Relaxed structures from a DFT study of CH3CO adsorbed on Co/Si-terminated CoSi2(110)

They can include metastable forms and reference structures, such as a clean host or a free molecule. Learned potentials proposed many of the starting structures, and made any amorphous part.

A slab (C2Co30H3OSi60), relaxed in rev-vdW-DF2 with the first 54 atoms held:
96
Lattice="11.3475 0 0 -3.7825 10.6985 0 0 0 25" pbc="T T F"
Co 0 0 6
Si 6.935 0.446 6
Si 9.456 1.337 6
Co 5.043 1.783 6
Si 0.63 2.229 6
Si 3.152 3.12 6
Co -1.261 3.566 6
Si 5.674 4.012 6
Si 8.195 4.904 6
Co 3.783 5.349 6
Si -0.63 5.795 6
Si 1.891 6.687 6
Co -2.522 7.132 6
Si 4.413 7.578 6
Si 6.935 8.47 6
Co 2.522 8.915 6
Si -1.891 9.361 6
Si 0.63 10.253 6
Si 1.261 0.446 7.891
Co 8.195 0.892 7.891
Si 3.783 1.337 7.891
Si 6.304 2.229 7.891
Co 1.891 2.675 7.891
Si 8.826 3.12 7.891
Si 0 4.012 7.891
Co 6.935 4.458 7.891
Si 2.522 4.904 7.891
Si 5.043 5.795 7.891
Co 0.63 6.241 7.891
Si 7.565 6.687 7.891
Si -1.261 7.578 7.891
Co 5.674 8.024 7.891
Si 1.261 8.47 7.891
Si 3.782 9.361 7.891
Co -0.63 9.807 7.891
Si 6.304 10.253 7.891
Co 0 0 9.783
Si 6.935 0.446 9.783
Si 9.456 1.337 9.783
Co 5.043 1.783 9.783
Si 0.63 2.229 9.783
Si 3.152 3.12 9.783
Co -1.261 3.566 9.783
Si 5.674 4.012 9.783
Si 8.195 4.904 9.783
Co 3.783 5.349 9.783
Si -0.63 5.795 9.783
Si 1.891 6.687 9.783
Co -2.522 7.132 9.783
Si 4.413 7.578 9.783
Si 6.935 8.47 9.783
Co 2.522 8.915 9.783
Si -1.891 9.361 9.783
Si 0.63 10.253 9.783
Co 8.169 0.893 11.606
Co 1.899 2.67 11.605
Co 6.934 4.447 11.611
Si 7.541 6.676 11.648
Co 5.693 8.053 11.635
Si 1.221 0.47 11.734
Si 3.788 1.362 11.702
Si 6.29 2.228 11.698
Si 8.835 3.114 11.694
Si -0.009 3.989 11.691
Si 2.556 4.891 11.709
Si 5.047 5.809 11.69
Co 0.642 6.22 11.676
Si -1.255 7.544 11.668
Si 1.261 8.459 11.683
Si 3.778 9.361 11.694
Si 6.297 10.287 11.71
Co -0.667 9.806 11.771
Si 0.77 10.309 13.444
Si 5.75 4.047 13.544
Si 8.19 4.846 13.548
Si -0.723 5.765 13.504
Si 1.954 6.7 13.493
Co 8.753 7.095 13.485
Si -2.005 9.278 13.523
Si 6.97 0.483 13.578
Si 9.307 1.315 13.562
Co 5.052 1.83 13.571
Si 0.739 2.338 13.56
Si 3.103 3.11 13.584
Co 10.1 3.498 13.576
Co 3.826 5.342 13.571
Si 4.482 7.584 13.565
Si 6.888 8.535 13.605
Co 2.549 8.913 13.555
Co -0.051 0.153 13.689
C 0.954 0.008 15.227
O -1.766 9.919 15.178
C 0.717 0.621 16.567
H -0.15 1.289 16.565
H 1.62 1.177 16.877
H -3.222 10.508 17.299

A slab (C2Co30H3OSi60), relaxed in rev-vdW-DF2 with the first 54 atoms held:
96
Lattice="11.3475 0 0 -3.7825 10.6985 0 0 0 25" pbc="T T F"
Co 0 0 6
Si 6.935 0.446 6
Si 9.456 1.337 6
Co 5.043 1.783 6
Si 0.63 2.229 6
Si 3.152 3.12 6
Co -1.261 3.566 6
Si 5.674 4.012 6
Si 8.195 4.904 6
Co 3.783 5.349 6
Si -0.63 5.795 6
Si 1.891 6.687 6
Co -2.522 7.132 6
Si 4.413 7.578 6
Si 6.935 8.47 6
Co 2.522 8.915 6
Si -1.891 9.361 6
Si 0.63 10.253 6
Si 1.261 0.446 7.891
Co 8.195 0.892 7.891
Si 3.783 1.337 7.891
Si 6.304 2.229 7.891
Co 1.891 2.675 7.891
Si 8.826 3.12 7.891
Si 0 4.012 7.891
Co 6.935 4.458 7.891
Si 2.522 4.904 7.891
Si 5.043 5.795 7.891
Co 0.63 6.241 7.891
Si 7.565 6.687 7.891
Si -1.261 7.578 7.891
Co 5.674 8.024 7.891
Si 1.261 8.47 7.891
Si 3.782 9.361 7.891
Co -0.63 9.807 7.891
Si 6.304 10.253 7.891
Co 0 0 9.783
Si 6.935 0.446 9.783
Si 9.456 1.337 9.783
Co 5.043 1.783 9.783
Si 0.63 2.229 9.783
Si 3.152 3.12 9.783
Co -1.261 3.566 9.783
Si 5.674 4.012 9.783
Si 8.195 4.904 9.783
Co 3.783 5.349 9.783
Si -0.63 5.795 9.783
Si 1.891 6.687 9.783
Co -2.522 7.132 9.783
Si 4.413 7.578 9.783
Si 6.935 8.47 9.783
Co 2.522 8.915 9.783
Si -1.891 9.361 9.783
Si 0.63 10.253 9.783
Co 8.173 0.886 11.599
Co 1.91 2.674 11.598
Co 6.975 4.456 11.643
Co -0.648 9.825 11.64
Si 1.241 0.465 11.706
Si 3.8 1.351 11.715
Si 6.29 2.231 11.698
Si 8.836 3.096 11.688
Si 0.016 3.976 11.697
Si 2.545 4.892 11.708
Si 5.078 5.798 11.661
Si 7.55 6.686 11.665
Si -1.267 7.599 11.692
Co 5.663 8.041 11.653
Si 1.242 8.48 11.695
Si 3.774 9.363 11.675
Si 6.3 10.285 11.694
Co 0.619 6.229 11.753
Co 10.112 3.364 13.542
Co 3.901 5.321 13.513
Si -0.787 5.689 13.494
Si 2.01 6.714 13.508
Co 8.746 7.157 13.504
Si 6.936 8.56 13.524
Co 2.548 8.97 13.515
Si -1.954 9.39 13.532
Si 0.621 10.251 13.528
Co 11.297 0.126 13.582
Si 6.941 0.49 13.561
Si 9.273 1.239 13.596
Co 5.049 1.806 13.581
Si 0.808 2.292 13.592
Si 3.133 3.123 13.552
Si 5.78 4 13.566
Si 8.234 4.832 13.617
Si 4.401 7.573 13.582
C 0.054 5.93 15.145
O 1.282 6.385 15.104
H -1.537 5.342 16.458
C -0.495 5.68 16.503
H 0.116 4.917 17.015
H -0.429 6.603 17.104

A slab (C2Co30H3OSi60), relaxed in rev-vdW-DF2 with the first 54 atoms held:
96
Lattice="11.3475 0 0 -3.7825 10.6985 0 0 0 25" pbc="T T F"
Co 0 0 6
Si 6.935 0.446 6
Si 9.456 1.337 6
Co 5.043 1.783 6
Si 0.63 2.229 6
Si 3.152 3.12 6
Co -1.261 3.566 6
Si 5.674 4.012 6
Si 8.195 4.904 6
Co 3.783 5.349 6
Si -0.63 5.795 6
Si 1.891 6.687 6
Co -2.522 7.132 6
Si 4.413 7.578 6
Si 6.935 8.47 6
Co 2.522 8.915 6
Si -1.891 9.361 6
Si 0.63 10.253 6
Si 1.261 0.446 7.891
Co 8.195 0.892 7.891
Si 3.783 1.337 7.891
Si 6.304 2.229 7.891
Co 1.891 2.675 7.891
Si 8.826 3.12 7.891
Si 0 4.012 7.891
Co 6.935 4.458 7.891
Si 2.522 4.904 7.891
Si 5.043 5.795 7.891
Co 0.63 6.241 7.891
Si 7.565 6.687 7.891
Si -1.261 7.578 7.891
Co 5.674 8.024 7.891
Si 1.261 8.47 7.891
Si 3.782 9.361 7.891
Co -0.63 9.807 7.891
Si 6.304 10.253 7.891
Co 0 0 9.783
Si 6.935 0.446 9.783
Si 9.456 1.337 9.783
Co 5.043 1.783 9.783
Si 0.63 2.229 9.783
Si 3.152 3.12 9.783
Co -1.261 3.566 9.783
Si 5.674 4.012 9.783
Si 8.195 4.904 9.783
Co 3.783 5.349 9.783
Si -0.63 5.795 9.783
Si 1.891 6.687 9.783
Co -2.522 7.132 9.783
Si 4.413 7.578 9.783
Si 6.935 8.47 9.783
Co 2.522 8.915 9.783
Si -1.891 9.361 9.783
Si 0.63 10.253 9.783
Co 8.221 0.885 11.637
Co 0.62 6.255 11.621
Co 5.675 8.027 11.618
Co -0.628 9.79 11.618
Si 1.267 0.428 11.701
Si 3.793 1.311 11.694
Si 6.322 2.223 11.671
Si 8.805 3.119 11.662
Si -0.011 4.03 11.701
Co 6.904 4.459 11.651
Si 2.508 4.924 11.691
Si 5.038 5.807 11.677
Si 7.571 6.69 11.695
Si -1.283 7.57 11.717
Si 1.276 8.476 11.71
Si 3.77 9.354 11.698
Si 6.308 10.246 11.674
Co 1.895 2.675 11.754
Si 6.997 0.423 13.532
Co 5.133 1.725 13.517
Si 0.506 2.185 13.512
Si 3.305 3.17 13.501
Co 9.993 3.59 13.508
Si 8.137 4.931 13.544
Co 3.801 5.443 13.52
Si -0.622 5.796 13.532
Si 1.858 6.683 13.535
Si 4.441 7.63 13.54
Si -1.866 9.378 13.537
Si 0.607 10.234 13.537
Co 7.527 10.619 13.52
Si 9.464 1.331 13.599
Si 5.656 4.009 13.603
Co 8.807 7.133 13.588
Si 6.893 8.411 13.551
Co 2.524 8.918 13.588
O 1.244 2.457 15.111
C 2.483 2.889 15.15
C 3.049 3.096 16.508
H 4.083 3.457 16.46
H 3.015 2.148 17.072
H 2.43 3.822 17.062

A slab (C2Co30H3OSi60), relaxed in rev-vdW-DF2 with the first 54 atoms held:
96
Lattice="11.3475 0 0 -3.7825 10.6985 0 0 0 25" pbc="T T F"
Co 0 0 6
Si 6.935 0.446 6
Si 9.456 1.337 6
Co 5.043 1.783 6
Si 0.63 2.229 6
Si 3.152 3.12 6
Co -1.261 3.566 6
Si 5.674 4.012 6
Si 8.195 4.904 6
Co 3.783 5.349 6
Si -0.63 5.795 6
Si 1.891 6.687 6
Co -2.522 7.132 6
Si 4.413 7.578 6
Si 6.935 8.47 6
Co 2.522 8.915 6
Si -1.891 9.361 6
Si 0.63 10.253 6
Si 1.261 0.446 7.891
Co 8.195 0.892 7.891
Si 3.783 1.337 7.891
Si 6.304 2.229 7.891
Co 1.891 2.675 7.891
Si 8.826 3.12 7.891
Si 0 4.012 7.891
Co 6.935 4.458 7.891
Si 2.522 4.904 7.891
Si 5.043 5.795 7.891
Co 0.63 6.241 7.891
Si 7.565 6.687 7.891
Si -1.261 7.578 7.891
Co 5.674 8.024 7.891
Si 1.261 8.47 7.891
Si 3.782 9.361 7.891
Co -0.63 9.807 7.891
Si 6.304 10.253 7.891
Co 0 0 9.783
Si 6.935 0.446 9.783
Si 9.456 1.337 9.783
Co 5.043 1.783 9.783
Si 0.63 2.229 9.783
Si 3.152 3.12 9.783
Co -1.261 3.566 9.783
Si 5.674 4.012 9.783
Si 8.195 4.904 9.783
Co 3.783 5.349 9.783
Si -0.63 5.795 9.783
Si 1.891 6.687 9.783
Co -2.522 7.132 9.783
Si 4.413 7.578 9.783
Si 6.935 8.47 9.783
Co 2.522 8.915 9.783
Si -1.891 9.361 9.783
Si 0.63 10.253 9.783
Co 8.2 0.882 11.618
Co 6.931 4.453 11.62
Co 5.68 8.042 11.614
Si 1.238 0.458 11.696
Si 3.782 1.309 11.659
Si 6.302 2.223 11.682
Co 1.903 2.703 11.709
Si 8.816 3.113 11.686
Si -0.032 3.993 11.7
Si 2.582 4.912 11.712
Si 5.068 5.813 11.676
Co 0.65 6.22 11.739
Si 7.561 6.689 11.685
Si -1.274 7.562 11.691
Si 1.245 8.495 11.658
Si 3.772 9.35 11.693
Co -0.66 9.795 11.653
Si 6.313 10.258 11.695
Si 6.906 0.44 13.498
Si 9.38 1.3 13.55
Co 5.025 1.78 13.512
Si 0.557 2.219 13.489
Si -0.764 5.746 13.461
Si 1.907 6.709 13.537
Co 2.504 8.886 13.549
Si -1.938 9.351 13.498
Si 0.663 10.254 13.524
Co 11.319 0.003 13.579
Si 3.142 3.094 13.614
Co 10.023 3.534 13.579
Si 5.699 3.99 13.556
Si 8.115 4.88 13.562
Co 3.924 5.428 13.604
Co 8.784 7.129 13.559
Si 4.461 7.646 13.568
Si 6.874 8.462 13.551
O 2.177 5.569 14.882
C 2.925 4.407 14.981
H 4.143 3.355 16.4
C 3.392 4.157 16.383
H 3.816 5.072 16.825
H 2.536 3.838 17.003
